Relaxed structures: Sr2Bi2O7

In Sr2Bi2O7, one Bi atom in 8 (site 1 of 2) was replaced by Ti, As or Sb. All runs used one cell of 44 atoms, in which the atoms and the lattice relaxed.

Sr2Bi2O7 (Imma), relaxed in HSE06:
{"group": "Imma", "cell": {"a": 7.774, "b": 10.781, "c": 7.871}, "sites": [["Bi", "4b", 0, 0, 0.5], ["Bi", "4c", 0.25, 0.25, 0.25], ["O", "4e", 0, 0.25, 0.1503], ["O", "8h", 0, 0.0943, 0.724], ["O", "16j", 0.21, 0.1186, 0.4381], ["Sr", "4a", 0, 0, 0], ["Sr", "4d", 0.25, 0.25, 0.75]]}

Ti substituting for Bi (site 1 of 2) in Sr2Bi2O7 (Imma), 1 in 8, spin-polarized, relaxed in HSE06:
44
Lattice="7.707 -0.0005 -0.026 0.026 0.0646 -7.8325 -0.0007 10.754 -0.0887" pbc="T T T"
Bi 3.884 5.451 -7.888
Sr 0.054 10.816 -7.914
O 2.41 1.33 -7.417
O 5.352 1.273 -7.351
O 5.505 4.144 -7.417
O 2.252 4.163 -7.403
O 7.723 2.623 -6.756
O 3.791 9.753 -6.275
O 3.881 6.438 -6.117
Sr 5.802 8.094 -6.008
Bi 1.969 2.702 -5.95
Bi 5.784 2.707 -5.946
Sr 1.903 8.046 -5.847
O 0.025 9.746 -5.771
O 7.702 6.423 -5.735
O 3.874 2.741 -5.089
O 1.628 1.293 -4.454
O 6.098 1.295 -4.455
O 1.628 4.132 -4.48
O 6.106 4.124 -4.471
Sr 3.852 0.064 -4.005
Sr 3.872 5.419 -3.952
Bi 7.716 10.77 -4.039
Bi 0.016 5.395 -3.944
O 6.072 9.496 -3.588
O 1.654 9.52 -3.492
O 1.606 6.694 -3.446
O 6.125 6.671 -3.436
O 3.86 8.002 -2.857
O 0.011 1.025 -2.162
O 0.02 4.34 -2.199
Sr 1.946 2.684 -1.975
Sr 5.793 2.689 -2.033
Bi 1.974 8.129 -1.973
Bi 5.775 8.145 -2.022
O 3.864 0.98 -1.822
O 3.864 4.367 -1.809
O 0.026 8.246 -1.201
O 5.369 9.599 -0.651
O 2.218 6.673 -0.514
O 5.482 6.707 -0.523
O 2.456 9.534 -0.528
Ti 3.884 0.152 -0.238
Sr -0.001 5.363 -0.048

Ti substituting for Bi (site 1 of 2) in Sr2Bi2O7 (Imma), 1 in 8, spin-polarized, relaxed in PBEsol:
44
Lattice="7.7366 0.0028 -0.0278 0.0281 0.053 -7.8109 0.0041 10.7699 -0.0724" pbc="T T T"
Sr 0.048 0.065 -7.787
O 2.422 1.336 -7.442
O 5.554 4.129 -7.435
O 2.24 4.162 -7.414
O 5.397 1.253 -7.337
O 7.756 2.615 -6.773
O 3.756 9.79 -6.283
O 3.904 6.459 -6.083
Sr 5.795 8.146 -6.027
Bi 1.983 2.698 -5.93
Bi 5.812 2.713 -5.916
Sr 1.923 8.072 -5.861
O 0.03 9.743 -5.75
O 7.722 6.454 -5.743
O 3.893 2.722 -5.022
O 1.653 1.297 -4.396
O 6.106 1.303 -4.394
O 1.673 4.146 -4.441
O 6.094 4.142 -4.419
Sr 3.872 0.056 -4.04
Bi 7.752 10.784 -4.002
Bi 0.019 5.403 -3.933
Sr 3.89 5.443 -3.932
O 6.065 9.522 -3.592
O 1.642 6.705 -3.469
O 1.703 9.548 -3.483
O 6.129 6.682 -3.448
O 3.882 7.988 -2.871
O 0.028 4.316 -2.174
O 0.011 1.034 -2.119
Sr 1.969 2.66 -1.967
Sr 5.81 2.677 -2.031
Bi 1.987 8.129 -1.961
Bi 5.806 8.162 -2.005
O 3.883 0.922 -1.822
O 3.881 4.341 -1.825
O 0.038 8.298 -1.145
O 5.415 9.592 -0.567
O 2.197 6.673 -0.474
O 5.542 6.704 -0.492
O 2.455 9.54 -0.44
Ti 3.921 0.135 -0.183
Bi 3.878 5.389 -0.056
Sr 7.735 5.353 -0.064

Ti substituting for Bi (site 1 of 2) in Sr2Bi2O7 (Imma), 1 in 8, spin-polarized, relaxed in r2SCAN:
44
Lattice="7.7433 0.0015 -0.0274 0.0276 0.0582 -7.8411 0.0023 10.7899 -0.0798" pbc="T T T"
Sr 0.056 0.063 -7.824
O 2.425 1.332 -7.441
O 5.389 1.266 -7.362
O 5.544 4.147 -7.445
O 2.255 4.172 -7.425
O 7.762 2.627 -6.784
O 3.784 9.791 -6.289
O 3.905 6.463 -6.116
Bi 1.982 2.708 -5.954
Sr 5.82 8.137 -6.028
Bi 5.815 2.717 -5.946
Sr 1.919 8.077 -5.875
O 7.734 6.454 -5.754
O 0.029 9.771 -5.771
O 3.895 2.742 -5.066
O 1.652 4.149 -4.47
O 6.121 4.145 -4.459
O 1.644 1.299 -4.437
O 6.122 1.303 -4.437
Sr 3.875 0.056 -4.031
Sr 3.892 5.444 -3.953
Bi 7.757 10.806 -4.03
Bi 0.018 5.414 -3.948
O 6.09 9.535 -3.594
O 1.627 6.718 -3.464
O 6.146 6.698 -3.453
O 1.681 9.56 -3.49
O 3.881 8.027 -2.874
O 0.022 4.34 -2.193
O 0.011 1.031 -2.146
Sr 1.961 2.682 -1.984
Sr 5.817 2.69 -2.034
Bi 1.987 8.15 -1.97
Bi 5.806 8.175 -2.017
O 3.884 0.957 -1.829
O 3.883 4.366 -1.821
O 0.032 8.28 -1.169
O 5.406 9.62 -0.609
O 2.218 6.688 -0.498
O 5.522 6.722 -0.512
O 2.465 9.558 -0.481
Ti 3.911 0.146 -0.216
Bi 3.879 5.4 -0.056
Sr 7.742 5.377 -0.073

As substituting for Bi (site 1 of 2) in Sr2Bi2O7 (Imma), 1 in 8, relaxed in HSE06:
{"group": "P2/m", "cell": {"a": 7.816, "b": 7.695, "c": 10.662, "beta": 90.77}, "sites": [["As", "1b", 0, 0.5, 0], ["Bi", "1d", 0.5, 0, 0], ["Bi", "1f", 0, 0.5, 0.5], ["Bi", "1g", 0.5, 0, 0.5], ["Bi", "4o", 0.2456, 0.2538, 0.2441], ["O", "2m", 0.1423, 0, 0.2311], ["O", "2m", 0.2732, 0, 0.906], ["O", "2m", 0.2772, 0, 0.5988], ["O", "2n", 0.2046, 0.5, 0.9295], ["O", "2n", 0.2252, 0.5, 0.5966], ["O", "2n", 0.3564, 0.5, 0.2525], ["O", "4o", 0.0555, 0.3131, 0.1124], ["O", "4o", 0.0582, 0.2882, 0.3782], ["O", "4o", 0.4289, 0.2088, 0.3819], ["O", "4o", 0.4403, 0.2116, 0.1182], ["Sr", "1a", 0, 0, 0], ["Sr", "1c", 0, 0, 0.5], ["Sr", "1e", 0.5, 0.5, 0], ["Sr", "1h", 0.5, 0.5, 0.5], ["Sr", "4o", 0.2444, 0.2518, 0.755]]}

As substituting for Bi (site 1 of 2) in Sr2Bi2O7 (Imma), 1 in 8, relaxed in PBEsol:
{"group": "P2/m", "cell": {"a": 7.822, "b": 7.725, "c": 10.68, "beta": 90.73}, "sites": [["As", "1b", 0, 0.5, 0], ["Bi", "1d", 0.5, 0, 0], ["Bi", "1f", 0, 0.5, 0.5], ["Bi", "1g", 0.5, 0, 0.5], ["Bi", "4o", 0.2456, 0.2539, 0.244], ["O", "2m", 0.1377, 0, 0.2297], ["O", "2m", 0.2704, 0, 0.9047], ["O", "2m", 0.2743, 0, 0.6003], ["O", "2n", 0.208, 0.5, 0.9316], ["O", "2n", 0.2277, 0.5, 0.5988], ["O", "2n", 0.3624, 0.5, 0.2528], ["O", "4o", 0.0492, 0.3117, 0.1135], ["O", "4o", 0.055, 0.2841, 0.3792], ["O", "4o", 0.4339, 0.2125, 0.3819], ["O", "4o", 0.445, 0.215, 0.1182], ["Sr", "1a", 0, 0, 0], ["Sr", "1c", 0, 0, 0.5], ["Sr", "1e", 0.5, 0.5, 0], ["Sr", "1h", 0.5, 0.5, 0.5], ["Sr", "4o", 0.246, 0.2511, 0.7543]]}

As substituting for Bi (site 1 of 2) in Sr2Bi2O7 (Imma), 1 in 8, relaxed in r2SCAN:
{"group": "P2/m", "cell": {"a": 7.839, "b": 7.731, "c": 10.696, "beta": 90.75}, "sites": [["As", "1b", 0, 0.5, 0], ["Bi", "1d", 0.5, 0, 0], ["Bi", "1f", 0, 0.5, 0.5], ["Bi", "1g", 0.5, 0, 0.5], ["Bi", "4o", 0.2455, 0.2539, 0.244], ["O", "2m", 0.1395, 0, 0.231], ["O", "2m", 0.272, 0, 0.9055], ["O", "2m", 0.276, 0, 0.5996], ["O", "2n", 0.2059, 0.5, 0.9313], ["O", "2n", 0.2264, 0.5, 0.5977], ["O", "2n", 0.3598, 0.5, 0.2523], ["O", "4o", 0.0522, 0.3129, 0.1129], ["O", "4o", 0.0569, 0.2866, 0.3788], ["O", "4o", 0.4312, 0.2103, 0.3818], ["O", "4o", 0.4424, 0.2129, 0.1182], ["Sr", "1a", 0, 0, 0], ["Sr", "1c", 0, 0, 0.5], ["Sr", "1e", 0.5, 0.5, 0], ["Sr", "1h", 0.5, 0.5, 0.5], ["Sr", "4o", 0.2455, 0.2517, 0.7548]]}

Sb substituting for Bi (site 1 of 2) in Sr2Bi2O7 (Imma), 1 in 8, relaxed in HSE06:
{"group": "P2/m", "cell": {"a": 7.855, "b": 7.735, "c": 10.729, "beta": 90.29}, "sites": [["Bi", "1d", 0.5, 0, 0], ["Bi", "1f", 0, 0.5, 0.5], ["Bi", "1g", 0.5, 0, 0.5], ["Bi", "4o", 0.2485, 0.2514, 0.2477], ["O", "2m", 0.1467, 0, 0.2399], ["O", "2m", 0.2748, 0, 0.9061], ["O", "2m", 0.2765, 0, 0.5958], ["O", "2n", 0.217, 0.5, 0.9131], ["O", "2n", 0.2243, 0.5, 0.5945], ["O", "2n", 0.3526, 0.5, 0.2521], ["O", "4o", 0.06, 0.2889, 0.3795], ["O", "4o", 0.0622, 0.3013, 0.1147], ["O", "4o", 0.4343, 0.2094, 0.3816], ["O", "4o", 0.4393, 0.2105, 0.1187], ["Sb", "1b", 0, 0.5, 0], ["Sr", "1a", 0, 0, 0], ["Sr", "1c", 0, 0, 0.5], ["Sr", "1e", 0.5, 0.5, 0], ["Sr", "1h", 0.5, 0.5, 0.5], ["Sr", "4o", 0.2487, 0.2516, 0.7527]]}

Sb substituting for Bi (site 1 of 2) in Sr2Bi2O7 (Imma), 1 in 8, relaxed in PBEsol:
{"group": "P2/m", "cell": {"a": 7.857, "b": 7.767, "c": 10.74, "beta": 90.24}, "sites": [["Bi", "1d", 0.5, 0, 0], ["Bi", "1f", 0, 0.5, 0.5], ["Bi", "1g", 0.5, 0, 0.5], ["Bi", "4o", 0.2486, 0.2514, 0.2476], ["O", "2m", 0.1418, 0, 0.2389], ["O", "2m", 0.272, 0, 0.9047], ["O", "2m", 0.2736, 0, 0.5973], ["O", "2n", 0.2193, 0.5, 0.9133], ["O", "2n", 0.2269, 0.5, 0.5965], ["O", "2n", 0.3582, 0.5, 0.2524], ["O", "4o", 0.0561, 0.2852, 0.3801], ["O", "4o", 0.0573, 0.2986, 0.1149], ["O", "4o", 0.4391, 0.213, 0.3817], ["O", "4o", 0.444, 0.2142, 0.1185], ["Sb", "1b", 0, 0.5, 0], ["Sr", "1a", 0, 0, 0], ["Sr", "1c", 0, 0, 0.5], ["Sr", "1e", 0.5, 0.5, 0], ["Sr", "1h", 0.5, 0.5, 0.5], ["Sr", "4o", 0.2488, 0.2514, 0.7525]]}

Sb substituting for Bi (site 1 of 2) in Sr2Bi2O7 (Imma), 1 in 8, relaxed in r2SCAN:
{"group": "P2/m", "cell": {"a": 7.876, "b": 7.77, "c": 10.758, "beta": 90.27}, "sites": [["Bi", "1d", 0.5, 0, 0], ["Bi", "1f", 0, 0.5, 0.5], ["Bi", "1g", 0.5, 0, 0.5], ["Bi", "4o", 0.2484, 0.2515, 0.2475], ["O", "2m", 0.1438, 0, 0.2394], ["O", "2m", 0.2735, 0, 0.9055], ["O", "2m", 0.2752, 0, 0.5966], ["O", "2n", 0.2176, 0.5, 0.9137], ["O", "2n", 0.2255, 0.5, 0.5954], ["O", "2n", 0.3558, 0.5, 0.2522], ["O", "4o", 0.0582, 0.2874, 0.3797], ["O", "4o", 0.06, 0.3008, 0.1146], ["O", "4o", 0.4364, 0.2109, 0.3816], ["O", "4o", 0.4414, 0.212, 0.1186], ["Sb", "1b", 0, 0.5, 0], ["Sr", "1a", 0, 0, 0], ["Sr", "1c", 0, 0, 0.5], ["Sr", "1e", 0.5, 0.5, 0], ["Sr", "1h", 0.5, 0.5, 0.5], ["Sr", "4o", 0.2488, 0.2516, 0.7527]]}
